Relaxed surfaces of TlScSe2 (P63/mmc)

Miller indices refer to the conventional cell with roughly a = 4.0 Å, c = 15.4 Å. A slab's termination, or an adsorbate's site, needn't be the most stable one. Unless it was free, the lattice is the bulk crystal's, which may come from another functional.

A (0001) slab (4 Sc, 8 Se and 4 Tl atoms), relaxed in r2SCAN:
16
Lattice="3.9469 0 0 0 6.8362 0 0 0 30.3739" pbc="T T F"
Tl 1.973 1.086 7.862
Se 0 2.288 9.804
Se 1.973 5.694 9.831
Sc 1.973 3.445 11.338
Sc 0 6.83 11.303
Se 1.973 1.16 12.822
Se 0 4.557 12.827
Tl 0 2.285 15.131
Tl 1.973 5.703 15.243
Se 1.973 1.139 17.547
Se 0 4.579 17.552
Sc 0 0.027 19.036
Sc 1.973 3.412 19.071
Se 0 2.276 20.543
Se 1.973 5.706 20.57
Tl 0 4.504 22.512

A (0001) slab (2 Sc, 4 Se and 2 Tl atoms), relaxed in r2SCAN with the first 3 atoms held:
8
Lattice="3.9469 0 0 -1.9734 3.4181 0 0 0 28.0078" pbc="T T F"
Tl 1.973 1.139 12.821
Se 0 2.279 15.187
Sc 0 0 16.689
Se 1.973 1.139 7.776
Sc 0 0 9.108
Se 0 2.279 10.752
Se 1.973 1.139 18.281
Tl 0 2.279 20.437
